Relaxed structures from a DFT study of Cu at the coincidence interface of Rh(111) with Si-terminated 3C-SiC(111)

They can include metastable forms and reference structures, such as a clean host or a free molecule. Learned potentials proposed many of the starting structures, and made any amorphous part.

A periodic cell (CuRh107), relaxed in r2SCAN:
108
Lattice="11.4019 0 0 0 11.4019 0 0 0 11.4019" pbc="T T T"
Rh 3.809 0 0
Cu 7.601 0 0
Rh 11.393 0 0
Rh 1.9 1.9 0
Rh 5.705 1.895 0
Rh 9.496 1.895 0
Rh 3.803 3.798 0.001
Rh 7.6 3.792 0
Rh 11.399 3.798 0
Rh 1.9 5.701 0
Rh 5.701 5.701 0
Rh 9.501 5.7 0
Rh 3.802 7.603 0
Rh 7.601 7.61 0
Rh 11.399 7.603 0
Rh 1.899 9.501 0
Rh 5.705 9.506 0
Rh 9.496 9.506 0
Rh 1.899 0 1.9
Rh 5.706 -0.001 1.894
Rh 9.496 0 1.895
Rh 3.802 1.9 1.9
Rh 7.6 1.895 1.895
Rh 11.4 1.901 1.901
Rh 1.9 3.801 1.902
Rh 5.7 3.799 1.901
Rh 9.501 3.799 1.9
Rh 0.001 5.7 1.902
Rh 3.8 5.701 1.901
Rh 7.601 5.701 1.9
Rh 1.9 7.599 1.902
Rh 5.7 7.603 1.901
Rh 9.502 7.602 1.901
Rh 3.801 9.502 1.901
Rh 7.601 9.506 1.895
Rh 11.4 9.501 1.901
Rh 3.803 0 3.798
Rh 7.601 0 3.792
Rh 11.398 0 3.798
Rh 1.9 1.901 3.802
Rh 5.7 1.9 3.799
Rh 9.501 1.9 3.799
Rh 3.802 3.799 3.8
Rh 7.601 3.798 3.798
Rh 11.4 3.799 3.8
Rh 1.9 5.7 3.802
Rh 5.7 5.701 3.802
Rh 9.502 5.7 3.802
Rh 3.801 7.602 3.8
Rh 7.6 7.603 3.798
Rh 11.4 7.602 3.8
Rh 1.899 9.501 3.802
Rh 5.701 9.502 3.799
Rh 9.501 9.501 3.799
Rh 1.9 0 5.701
Rh 5.701 -0.001 5.701
Rh 9.501 0 5.701
Rh 0.001 1.901 5.701
Rh 3.8 1.901 5.701
Rh 7.6 1.9 5.701
Rh 1.9 3.801 5.701
Rh 5.7 3.802 5.701
Rh 9.502 3.801 5.701
Rh 0 5.7 5.701
Rh 3.8 5.701 5.701
Rh 7.601 5.701 5.701
Rh 1.9 7.6 5.701
Rh 5.7 7.6 5.701
Rh 9.502 7.6 5.701
Rh 0 9.501 5.701
Rh 3.799 9.5 5.701
Rh 7.601 9.502 5.701
Rh 3.803 0 7.604
Rh 7.601 0 7.61
Rh 11.399 0 7.604
Rh 1.9 1.901 7.6
Rh 5.7 1.9 7.603
Rh 9.501 1.899 7.603
Rh 3.802 3.799 7.602
Rh 7.601 3.798 7.604
Rh 11.4 3.799 7.602
Rh 1.9 5.701 7.6
Rh 5.699 5.701 7.6
Rh 9.502 5.7 7.6
Rh 3.801 7.603 7.602
Rh 7.601 7.603 7.604
Rh 11.4 7.602 7.602
Rh 1.899 9.5 7.6
Rh 5.701 9.501 7.603
Rh 9.501 9.502 7.603
Rh 1.9 -0.001 9.502
Rh 5.705 -0.001 9.508
Rh 9.495 0 9.508
Rh 3.801 1.901 9.502
Rh 7.6 1.895 9.507
Rh 11.4 1.9 9.501
Rh 1.9 3.802 9.501
Rh 5.7 3.8 9.501
Rh 9.501 3.799 9.502
Rh 0 5.701 9.501
Rh 3.799 5.701 9.501
Rh 7.601 5.701 9.502
Rh 1.899 7.6 9.501
Rh 5.701 7.602 9.502
Rh 9.501 7.603 9.501
Rh 3.801 9.501 9.502
Rh 7.601 9.507 9.507
Rh 11.4 9.502 9.502

A periodic cell (CuRh108), relaxed in r2SCAN:
109
Lattice="11.4019 0 0 0 11.4019 0 0 0 11.4019" pbc="T T T"
Cu 0.006 1.893 0.01
Rh 2.246 1.893 0.01
Rh 5.707 1.893 0.01
Rh 9.168 1.893 0.01
Rh 3.845 3.842 0.01
Rh 7.57 3.841 0.009
Rh 0.005 4.132 0.009
Rh 1.954 5.73 0.009
Rh 5.707 5.7 0.009
Rh 9.459 5.732 0.011
Rh 0.006 7.594 0.01
Rh 3.812 7.593 0.01
Rh 7.601 7.594 0.01
Rh 1.955 9.456 0.009
Rh 5.706 9.488 0.01
Rh 9.46 9.457 0.011
Rh 0.007 11.055 0.01
Rh 3.844 11.346 0.01
Rh 7.569 11.345 0.009
Rh 1.891 0.009 1.895
Rh 9.524 0.009 1.894
Rh 1.89 3.778 1.894
Rh 5.707 3.806 1.924
Rh 9.523 3.777 1.895
Rh 3.816 5.702 1.919
Rh 7.598 5.702 1.92
Rh 1.919 7.594 1.923
Rh 5.707 7.593 1.907
Rh 9.495 7.593 1.923
Rh 3.815 9.485 1.919
Rh 7.598 9.485 1.92
Rh 5.707 11.381 1.924
Rh 3.845 1.892 1.958
Rh 7.57 1.892 1.958
Rh 0.005 5.731 1.958
Rh 0.005 9.456 1.958
Rh 0.006 1.893 2.25
Rh 1.954 1.892 3.848
Rh 5.707 1.893 3.817
Rh 9.459 1.893 3.849
Rh 0.006 3.841 3.848
Rh 3.815 3.802 3.819
Rh 7.598 3.802 3.82
Rh 1.915 5.702 3.82
Rh 5.707 5.697 3.814
Rh 9.498 5.703 3.82
Rh 0.006 7.593 3.817
Rh 3.811 7.593 3.814
Rh 7.603 7.594 3.814
Rh 1.915 9.485 3.82
Rh 5.707 9.49 3.814
Rh 9.498 9.485 3.819
Rh 0.006 11.346 3.848
Rh 3.816 11.386 3.819
Rh 7.598 11.385 3.82
Rh 0.006 1.893 5.711
Rh 3.813 1.894 5.711
Rh 7.601 1.892 5.711
Rh 1.919 3.806 5.711
Rh 5.707 3.792 5.711
Rh 9.494 3.807 5.711
Rh 0.006 5.7 5.711
Rh 3.81 5.697 5.711
Rh 7.604 5.697 5.711
Rh 1.904 7.593 5.711
Rh 5.707 7.594 5.711
Rh 9.509 7.595 5.711
Rh 0.006 9.488 5.711
Rh 3.81 9.49 5.71
Rh 7.604 9.49 5.711
Rh 1.92 11.38 5.711
Rh 5.707 11.395 5.711
Rh 9.494 11.382 5.711
Rh 1.955 1.892 7.573
Rh 5.707 1.893 7.604
Rh 9.46 1.894 7.574
Rh 0.005 3.841 7.574
Rh 3.816 3.802 7.602
Rh 7.598 3.802 7.602
Rh 1.916 5.702 7.602
Rh 5.707 5.698 7.608
Rh 9.499 5.703 7.602
Rh 0.006 7.594 7.605
Rh 3.811 7.593 7.608
Rh 7.603 7.594 7.608
Rh 1.916 9.485 7.602
Rh 5.707 9.49 7.608
Rh 9.499 9.485 7.602
Rh 0.005 11.346 7.573
Rh 3.816 11.385 7.602
Rh 7.598 11.385 7.603
Rh 0.006 1.892 9.171
Rh 1.891 0.009 9.527
Rh 9.524 0.008 9.528
Rh 3.844 1.893 9.463
Rh 7.569 1.893 9.463
Rh 1.89 3.777 9.528
Rh 5.707 3.806 9.498
Rh 9.523 3.777 9.527
Rh 0.007 5.731 9.464
Rh 3.816 5.702 9.502
Rh 7.598 5.703 9.503
Rh 1.919 7.594 9.498
Rh 5.707 7.594 9.514
Rh 9.495 7.594 9.498
Rh 0.007 9.457 9.464
Rh 3.815 9.485 9.502
Rh 7.598 9.485 9.503
Rh 5.707 11.381 9.498

A periodic cell (C36CuRh83Si36), relaxed in r2SCAN with the first 30 atoms held:
156
Lattice="8.0618 4.6545 0 -8.0618 4.6545 0 0 0 25.4217" pbc="T T T"
Si -5.378 3.107 21.382
Si -0.003 3.106 21.382
Si 5.372 3.107 21.382
Si -2.696 4.651 21.382
Si 2.679 4.651 21.382
Si 8.053 4.651 21.382
Si -5.375 6.2 21.382
Si 0 6.201 21.382
Si 5.374 6.201 21.382
C -4.483 4.653 21.872
C 0.892 4.653 21.872
C 6.267 4.653 21.872
C 0.892 1.55 22.005
C -1.796 3.102 22.023
C 3.579 3.101 22.023
C -1.795 6.204 22.005
C 3.579 6.204 22.005
C 0.892 7.756 22.023
Rh -3.145 2.312 23.864
Rh -0.437 2.327 23.864
Rh 2.23 2.311 23.864
Rh -7.18 4.664 23.864
Rh -4.483 4.653 23.932
Rh -1.805 4.665 23.864
Rh 0.892 4.653 23.932
Rh 3.57 4.665 23.864
Rh 6.267 4.653 23.932
Rh -3.124 6.982 23.864
Rh -0.458 6.966 23.864
Rh 2.251 6.982 23.864
Rh 0.891 1.553 0.598
Rh -1.796 6.207 0.598
Rh 3.579 6.207 0.599
Rh -1.8 1.564 0.661
Rh -5.836 3.869 0.662
Rh -3.125 3.877 0.662
Rh -0.461 3.869 0.662
Rh 2.25 3.876 0.662
Rh 4.913 3.869 0.662
Rh -4.487 6.219 0.661
Rh 0.887 6.219 0.661
Rh -0.438 8.531 0.662
Rh -0.455 0.776 2.838
Rh -4.482 3.108 2.837
Rh 0.892 3.102 2.827
Rh -5.829 5.432 2.829
Rh -3.137 5.433 2.828
Rh -0.449 5.429 2.837
Rh 2.237 5.434 2.829
Rh 4.921 5.433 2.828
Rh -1.794 7.756 2.827
Rh -1.795 3.103 2.86
Rh 3.579 3.103 2.864
Rh 0.892 7.758 2.86
Rh -3.14 2.329 5.037
Rh -0.45 2.329 5.038
Rh 2.235 2.332 5.035
Rh -7.166 4.658 5.037
Rh -4.483 4.657 5.037
Rh -1.796 4.658 5.037
Rh 0.892 4.656 5.037
Rh 3.581 4.657 5.036
Rh 6.265 4.657 5.038
Rh -3.14 6.982 5.035
Rh -0.455 6.987 5.037
Rh 2.234 6.98 5.037
Rh -1.784 1.55 7.23
Rh 0.898 1.557 7.249
Rh -5.826 3.891 7.231
Rh -3.15 3.877 7.23
Rh -0.453 3.895 7.23
Rh 2.231 3.877 7.226
Rh 4.918 3.89 7.227
Rh -4.475 6.21 7.226
Rh -1.8 6.213 7.249
Rh 0.899 6.205 7.23
Rh 3.578 6.204 7.249
Rh -0.459 8.534 7.23
Rh -0.461 0.762 9.426
Rh -4.493 3.124 9.425
Rh -1.795 3.107 9.39
Rh 0.884 3.117 9.419
Cu 3.579 3.107 9.366
Rh -5.805 5.446 9.426
Rh -3.145 5.422 9.42
Rh -0.432 5.434 9.425
Rh 2.237 5.41 9.426
Rh 4.936 5.435 9.419
Rh -1.816 7.772 9.425
Rh 0.89 7.762 9.389
Rh -3.129 2.322 11.588
Rh -0.448 2.347 11.587
Rh 2.282 2.334 11.57
Rh 3.557 4.619 11.57
Rh -7.191 4.657 11.585
Rh -1.81 4.656 11.587
Rh -3.163 7.027 11.569
Rh -0.438 6.97 11.586
Rh 2.244 7.007 11.585
Rh -4.485 4.665 11.746
Rh 0.897 4.661 11.743
Rh 6.264 4.656 11.743
Si -2.718 1.599 13.799
Si 2.652 1.595 13.791
Si -0.033 3.056 13.8
Si -8.013 4.654 13.799
Si -2.637 4.652 13.8
Si 2.737 4.658 13.792
Si -0.031 6.251 13.799
Si -2.714 7.708 13.792
Si 2.657 7.71 13.8
C -4.483 4.654 14.346
C 0.892 4.654 14.347
C 6.266 4.653 14.346
C 0.892 1.551 14.494
C -1.796 3.102 14.5
C 3.579 3.102 14.49
C -1.796 6.205 14.494
C 3.579 6.204 14.494
C 0.892 7.756 14.497
Si -4.483 4.654 16.312
Si 0.892 4.653 16.312
Si 6.266 4.653 16.312
Si 0.892 1.55 16.36
Si -1.796 3.102 16.364
Si 3.579 3.102 16.358
Si -1.796 6.205 16.36
Si 3.579 6.205 16.36
Si 0.892 7.756 16.362
C -0.905 1.54 16.963
C -3.594 3.112 16.963
C 1.782 3.112 16.962
C -6.262 4.654 16.963
C -0.888 4.654 16.963
C 4.486 4.653 16.962
C -3.593 6.195 16.962
C 1.782 6.194 16.963
C -0.906 7.766 16.963
Si -0.904 1.542 18.858
Si -3.592 3.109 18.858
Si 1.783 3.109 18.858
Si -6.266 4.653 18.858
Si -0.891 4.654 18.858
Si 4.483 4.653 18.858
Si -3.591 6.197 18.858
Si 1.783 6.197 18.859
Si -0.904 7.763 18.858
C -2.698 1.563 19.473
C 2.677 1.563 19.473
C -0.012 3.09 19.473
C -8.052 4.652 19.473
C -2.677 4.652 19.473
C 2.697 4.652 19.473
C -0.01 6.217 19.473
C -2.699 7.744 19.473
C 2.675 7.744 19.473

A periodic cell (C36CuRh83Si36), relaxed in r2SCAN with the first 30 atoms held:
156
Lattice="8.0618 4.6545 0 -8.0618 4.6545 0 0 0 25.4217" pbc="T T T"
Si -5.378 3.107 21.382
Si -0.003 3.106 21.382
Si 5.372 3.107 21.382
Si -2.696 4.651 21.382
Si 2.679 4.651 21.382
Si 8.053 4.651 21.382
Si -5.375 6.2 21.382
Si 0 6.201 21.382
Si 5.374 6.201 21.382
C -4.483 4.653 21.872
C 0.892 4.653 21.872
C 6.267 4.653 21.872
C 0.892 1.55 22.005
C -1.796 3.102 22.023
C 3.579 3.101 22.023
C -1.795 6.204 22.005
C 3.579 6.204 22.005
C 0.892 7.756 22.023
Rh -3.145 2.312 23.864
Rh -0.437 2.327 23.864
Rh 2.23 2.311 23.864
Rh -7.18 4.664 23.864
Rh -4.483 4.653 23.932
Rh -1.805 4.665 23.864
Rh 0.892 4.653 23.932
Rh 3.57 4.665 23.864
Rh 6.267 4.653 23.932
Rh -3.124 6.982 23.864
Rh -0.458 6.966 23.864
Rh 2.251 6.982 23.864
Rh 0.894 1.55 0.598
Rh -1.794 6.205 0.599
Rh 3.581 6.205 0.599
Rh -1.798 1.563 0.662
Rh -5.834 3.867 0.662
Rh -3.122 3.874 0.662
Rh -0.459 3.866 0.662
Rh 2.251 3.875 0.661
Rh 4.916 3.866 0.662
Rh -4.486 6.217 0.662
Rh 0.89 6.217 0.662
Rh -0.436 8.529 0.661
Rh -0.447 0.774 2.828
Rh -4.477 3.099 2.827
Rh 0.897 3.1 2.828
Rh -5.823 5.428 2.832
Rh -3.133 5.428 2.828
Rh -0.449 5.428 2.829
Rh 2.242 5.433 2.837
Rh 4.926 5.428 2.829
Rh -1.794 7.751 2.835
Rh -1.788 3.099 2.869
Rh 3.583 3.101 2.858
Rh 0.895 7.754 2.858
Rh -3.137 2.327 5.038
Rh -0.445 2.322 5.039
Rh 2.238 2.325 5.037
Rh -7.162 4.655 5.034
Rh -4.478 4.652 5.034
Rh -1.79 4.657 5.037
Rh 0.896 4.65 5.038
Rh 3.588 4.651 5.035
Rh 6.273 4.653 5.038
Rh -3.133 6.977 5.035
Rh -0.445 6.981 5.035
Rh 2.242 6.977 5.037
Rh 0.899 1.548 7.244
Rh -1.78 1.55 7.231
Rh -5.825 3.887 7.221
Rh -3.147 3.875 7.234
Rh -0.453 3.885 7.228
Rh 2.235 3.867 7.231
Rh 4.929 3.884 7.23
Rh -4.474 6.2 7.227
Rh -1.792 6.207 7.248
Rh 0.909 6.2 7.23
Rh 3.582 6.203 7.248
Rh -0.449 8.527 7.231
Rh -0.439 0.754 9.428
Rh -4.493 3.127 9.425
Rh -1.787 3.098 9.387
Rh 0.894 3.107 9.419
Rh 3.583 3.092 9.389
Cu -5.796 5.425 9.414
Rh -3.15 5.411 9.431
Rh -0.427 5.427 9.422
Rh 2.233 5.407 9.431
Rh 4.949 5.427 9.423
Rh -1.798 7.771 9.431
Rh 0.905 7.759 9.387
Rh -3.109 2.306 11.58
Rh -0.424 2.338 11.581
Rh 2.262 2.279 11.574
Rh -1.792 4.641 11.583
Rh 3.575 4.645 11.585
Rh -7.138 4.665 11.589
Rh -3.129 6.992 11.584
Rh -0.424 6.962 11.583
Rh 2.257 6.998 11.582
Rh -4.455 4.637 11.74
Rh 0.912 4.648 11.755
Rh 6.285 4.642 11.767
Si -2.722 1.6 13.8
Si 2.653 1.608 13.799
Si -0.035 3.058 13.799
Si -8.015 4.656 13.79
Si -2.647 4.658 13.794
Si 2.737 4.659 13.799
Si -0.036 6.252 13.8
Si -2.723 7.712 13.8
Si 2.655 7.717 13.802
C 0.89 4.656 14.347
C 6.264 4.656 14.343
C -4.49 4.662 14.353
C 0.887 1.553 14.495
C -1.8 3.107 14.495
C 3.576 3.108 14.5
C -1.8 6.207 14.496
C 3.576 6.21 14.498
C 0.887 7.76 14.493
Si -4.486 4.658 16.314
Si 0.89 4.655 16.312
Si 6.265 4.655 16.311
Si 0.889 1.552 16.361
Si -1.799 3.105 16.361
Si 3.577 3.105 16.363
Si -1.798 6.206 16.361
Si 3.577 6.208 16.362
Si 0.889 7.759 16.36
C -0.909 1.542 16.962
C -3.596 3.115 16.964
C 1.779 3.114 16.963
C -6.266 4.656 16.964
C -0.889 4.656 16.962
C 4.486 4.657 16.963
C -3.595 6.197 16.965
C 1.779 6.197 16.962
C -0.908 7.768 16.962
Si -0.906 1.544 18.858
Si -3.593 3.111 18.859
Si 1.782 3.11 18.858
Si -6.267 4.655 18.859
Si -0.892 4.655 18.858
Si 4.483 4.655 18.858
Si -3.592 6.199 18.859
Si 1.782 6.198 18.858
Si -0.906 7.765 18.858
C -2.699 1.564 19.474
C 2.676 1.564 19.473
C -0.013 3.091 19.473
C -8.053 4.653 19.473
C -2.678 4.654 19.473
C 2.696 4.653 19.472
C -0.012 6.219 19.473
C -2.7 7.746 19.473
C 2.674 7.745 19.473

A periodic cell (C36CuRh83Si36), relaxed in r2SCAN with the first 30 atoms held:
156
Lattice="8.0618 4.6545 0 -8.0618 4.6545 0 0 0 25.4217" pbc="T T T"
Si -5.378 3.107 21.382
Si -0.003 3.106 21.382
Si 5.372 3.107 21.382
Si -2.696 4.651 21.382
Si 2.679 4.651 21.382
Si 8.053 4.651 21.382
Si -5.375 6.2 21.382
Si 0 6.201 21.382
Si 5.374 6.201 21.382
C -4.483 4.653 21.872
C 0.892 4.653 21.872
C 6.267 4.653 21.872
C 0.892 1.55 22.005
C -1.796 3.102 22.023
C 3.579 3.101 22.023
C -1.795 6.204 22.005
C 3.579 6.204 22.005
C 0.892 7.756 22.023
Rh -3.145 2.312 23.864
Rh -0.437 2.327 23.864
Rh 2.23 2.311 23.864
Rh -7.18 4.664 23.864
Rh -4.483 4.653 23.932
Rh -1.805 4.665 23.864
Rh 0.892 4.653 23.932
Rh 3.57 4.665 23.864
Rh 6.267 4.653 23.932
Rh -3.124 6.982 23.864
Rh -0.458 6.966 23.864
Rh 2.251 6.982 23.864
Rh 0.891 1.551 0.597
Rh -1.796 6.206 0.597
Rh 3.579 6.206 0.597
Rh -1.8 1.564 0.658
Rh -5.836 3.868 0.659
Rh -3.125 3.876 0.659
Rh -0.462 3.868 0.656
Rh 2.249 3.875 0.656
Rh 4.913 3.868 0.659
Rh -4.488 6.218 0.659
Rh 0.887 6.218 0.655
Rh -0.438 8.53 0.659
Rh -0.451 0.777 2.825
Rh -4.482 3.102 2.825
Rh 0.891 3.101 2.824
Rh -5.829 5.43 2.826
Rh -3.139 5.432 2.826
Rh -0.454 5.431 2.825
Rh 2.236 5.431 2.825
Rh 4.92 5.431 2.825
Rh -1.796 7.756 2.824
Rh -1.795 3.102 2.854
Rh 3.578 3.103 2.854
Rh 0.891 7.756 2.854
Rh -3.145 2.328 5.034
Rh -0.455 2.323 5.027
Rh 2.234 2.328 5.026
Rh -7.169 4.659 5.034
Rh -4.484 4.654 5.03
Rh -1.796 4.655 5.026
Rh 0.89 4.654 5.029
Rh 3.582 4.656 5.027
Rh 6.265 4.654 5.029
Rh -3.138 6.978 5.035
Rh -0.456 6.986 5.026
Rh 2.234 6.981 5.026
Rh -1.786 1.549 7.221
Rh 0.89 1.546 7.231
Rh -5.829 3.886 7.223
Rh -3.146 3.878 7.222
Rh -0.458 3.887 7.211
Rh 2.23 3.873 7.21
Rh 4.918 3.892 7.223
Rh -4.479 6.205 7.221
Rh -1.802 6.21 7.231
Rh 0.898 6.208 7.21
Rh 3.582 6.21 7.231
Rh -0.463 8.527 7.223
Rh -0.461 0.766 9.429
Rh -4.492 3.119 9.422
Rh -1.793 3.105 9.388
Rh 0.88 3.115 9.391
Rh 3.574 3.109 9.388
Rh -5.812 5.431 9.424
Rh -3.152 5.419 9.424
Rh -0.439 5.435 9.392
Rh 2.228 5.418 9.392
Rh 4.935 5.432 9.429
Rh -1.805 7.77 9.428
Rh 0.886 7.755 9.387
Rh -3.127 2.313 11.586
Rh 2.241 2.324 11.579
Rh -0.427 2.388 11.588
Rh -7.194 4.654 11.585
Rh -1.809 4.654 11.577
Cu 0.89 4.657 11.608
Rh 3.514 4.651 11.588
Rh -0.417 6.933 11.59
Rh -3.133 7.006 11.585
Rh 2.236 6.996 11.577
Rh -4.485 4.658 11.768
Rh 6.264 4.657 11.774
Si -2.72 1.6 13.806
Si 2.653 1.601 13.802
Si -0.021 3.067 13.808
Si -8.008 4.653 13.807
Si -2.632 4.654 13.802
Si 2.723 4.654 13.809
Si -0.025 6.238 13.808
Si -2.719 7.706 13.807
Si 2.655 7.704 13.803
C -4.482 4.653 14.341
C 6.267 4.653 14.344
C 0.892 4.653 14.388
C 0.892 1.551 14.502
C -1.793 3.102 14.501
C 3.578 3.103 14.501
C -1.794 6.204 14.502
C 3.579 6.203 14.502
C 0.892 7.754 14.501
Si -4.483 4.653 16.314
Si 0.892 4.653 16.321
Si 6.267 4.653 16.315
Si 0.893 1.551 16.367
Si -1.794 3.103 16.367
Si 3.577 3.101 16.367
Si -1.795 6.203 16.367
Si 3.578 6.205 16.367
Si 0.893 7.754 16.367
C -0.906 1.539 16.965
C -3.593 3.113 16.965
C 1.782 3.11 16.974
C -6.261 4.653 16.965
C -0.89 4.653 16.974
C 4.487 4.653 16.965
C -3.593 6.193 16.965
C 1.783 6.196 16.974
C -0.906 7.766 16.965
Si -0.904 1.542 18.86
Si -3.592 3.11 18.861
Si 1.784 3.107 18.863
Si -6.265 4.653 18.861
Si -0.893 4.653 18.863
Si 4.483 4.653 18.86
Si -3.592 6.196 18.861
Si 1.784 6.198 18.863
Si -0.904 7.763 18.86
C -2.698 1.563 19.474
C 2.677 1.562 19.477
C -0.012 3.089 19.476
C -8.051 4.652 19.475
C -2.678 4.652 19.477
C 2.698 4.652 19.476
C -0.01 6.217 19.476
C -2.699 7.744 19.475
C 2.676 7.745 19.477

A periodic cell (C36CuRh83Si36), relaxed in r2SCAN with the first 30 atoms held:
156
Lattice="8.0618 4.6545 0 -8.0618 4.6545 0 0 0 25.4217" pbc="T T T"
Si -5.378 3.107 21.382
Si -0.003 3.106 21.382
Si 5.372 3.107 21.382
Si -2.696 4.651 21.382
Si 2.679 4.651 21.382
Si 8.053 4.651 21.382
Si -5.375 6.2 21.382
Si 0 6.201 21.382
Si 5.374 6.201 21.382
C -4.483 4.653 21.872
C 0.892 4.653 21.872
C 6.267 4.653 21.872
C 0.892 1.55 22.005
C -1.796 3.102 22.023
C 3.579 3.101 22.023
C -1.795 6.204 22.005
C 3.579 6.204 22.005
C 0.892 7.756 22.023
Rh -3.145 2.312 23.864
Rh -0.437 2.327 23.864
Rh 2.23 2.311 23.864
Rh -7.18 4.664 23.864
Rh -4.483 4.653 23.932
Rh -1.805 4.665 23.864
Rh 0.892 4.653 23.932
Rh 3.57 4.665 23.864
Rh 6.267 4.653 23.932
Rh -3.124 6.982 23.864
Rh -0.458 6.966 23.864
Rh 2.251 6.982 23.864
Rh 0.889 1.557 0.597
Rh -1.799 6.212 0.598
Rh 3.576 6.212 0.599
Rh -1.803 1.569 0.661
Rh -5.84 3.874 0.661
Rh -3.128 3.881 0.662
Rh -0.464 3.873 0.662
Rh 2.246 3.881 0.661
Rh 4.909 3.874 0.662
Rh -4.49 6.223 0.66
Rh 0.884 6.224 0.661
Rh -0.442 8.536 0.663
Rh -0.457 0.788 2.831
Rh -4.489 3.113 2.828
Rh 0.887 3.112 2.83
Rh -5.834 5.443 2.83
Rh -3.144 5.442 2.831
Rh -0.46 5.441 2.83
Rh 2.23 5.443 2.832
Rh 4.915 5.442 2.83
Rh -1.802 7.767 2.829
Rh -1.801 3.114 2.861
Rh 3.572 3.113 2.862
Rh 0.886 7.767 2.861
Rh -3.15 2.345 5.033
Rh -0.46 2.34 5.037
Rh 2.225 2.345 5.04
Rh -7.178 4.674 5.034
Rh -4.491 4.671 5.037
Rh -1.801 4.671 5.04
Rh 0.883 4.671 5.037
Rh 3.571 4.676 5.038
Rh 6.255 4.669 5.04
Rh -3.148 6.994 5.036
Rh -0.465 6.998 5.035
Rh 2.225 7 5.041
Rh -1.797 1.573 7.225
Rh -5.84 3.907 7.221
Rh -3.16 3.896 7.227
Rh -0.462 3.908 7.231
Rh 2.216 3.893 7.231
Rh 4.911 3.909 7.224
Rh -4.487 6.224 7.236
Rh -1.808 6.228 7.248
Rh 0.887 6.221 7.228
Rh 3.57 6.224 7.246
Rh -0.467 8.552 7.224
Rh 0.884 1.572 7.253
Rh -0.474 0.791 9.428
Rh -4.509 3.144 9.424
Rh -1.816 3.137 9.384
Rh 0.878 3.138 9.437
Rh 3.555 3.13 9.396
Rh -3.169 5.443 9.439
Rh 2.211 5.442 9.432
Rh -5.811 5.452 9.447
Rh -0.45 5.455 9.434
Rh 4.928 5.459 9.426
Rh -1.818 7.799 9.418
Rh 0.88 7.783 9.381
Rh -3.15 2.353 11.598
Rh -0.468 2.377 11.576
Cu 2.209 2.374 11.566
Rh -7.221 4.682 11.573
Rh -1.845 4.678 11.584
Rh 3.539 4.69 11.576
Rh -3.141 7.038 11.572
Rh -0.458 7.009 11.599
Rh 2.222 7.045 11.582
Rh 6.243 4.693 11.745
Rh 0.88 4.681 11.778
Rh -4.554 4.781 11.891
Si -2.713 1.589 13.797
Si -0.027 3.051 13.793
Si -8.009 4.639 13.792
Si -2.618 4.639 13.81
Si 2.741 4.646 13.794
Si -5.374 6.198 13.809
Si -0.03 6.25 13.798
Si -2.706 7.7 13.79
Si 2.662 7.686 13.806
C 0.896 4.648 14.344
C -4.461 4.617 14.366
C 6.272 4.644 14.351
C 0.912 1.542 14.471
C -1.783 3.087 14.503
C 3.578 3.079 14.473
C -1.791 6.198 14.502
C 3.586 6.187 14.502
C 0.898 7.749 14.502
Si -4.473 4.639 16.323
Si 0.896 4.648 16.31
Si 6.272 4.645 16.311
Si 0.902 1.544 16.351
Si -1.787 3.092 16.366
Si 3.581 3.09 16.352
Si -1.79 6.199 16.364
Si 3.584 6.194 16.364
Si 0.896 7.749 16.364
C -0.895 1.531 16.958
C -3.586 3.1 16.967
C 1.786 3.105 16.956
C -6.256 4.647 16.96
C -0.883 4.647 16.964
C 4.49 4.641 16.958
C -3.589 6.186 16.961
C 1.786 6.187 16.964
C -0.901 7.76 16.965
Si -0.898 1.537 18.857
Si -3.587 3.103 18.861
Si 1.786 3.104 18.856
Si -6.263 4.65 18.858
Si -0.887 4.649 18.859
Si 4.486 4.646 18.856
Si -3.588 6.193 18.859
Si 1.786 6.192 18.859
Si -0.901 7.759 18.86
C -2.693 1.556 19.47
C 2.679 1.559 19.472
C -0.009 3.085 19.472
C -8.048 4.648 19.473
C -2.674 4.648 19.473
C 2.7 4.648 19.472
C -0.008 6.213 19.474
C -2.697 7.739 19.473
C 2.678 7.74 19.473
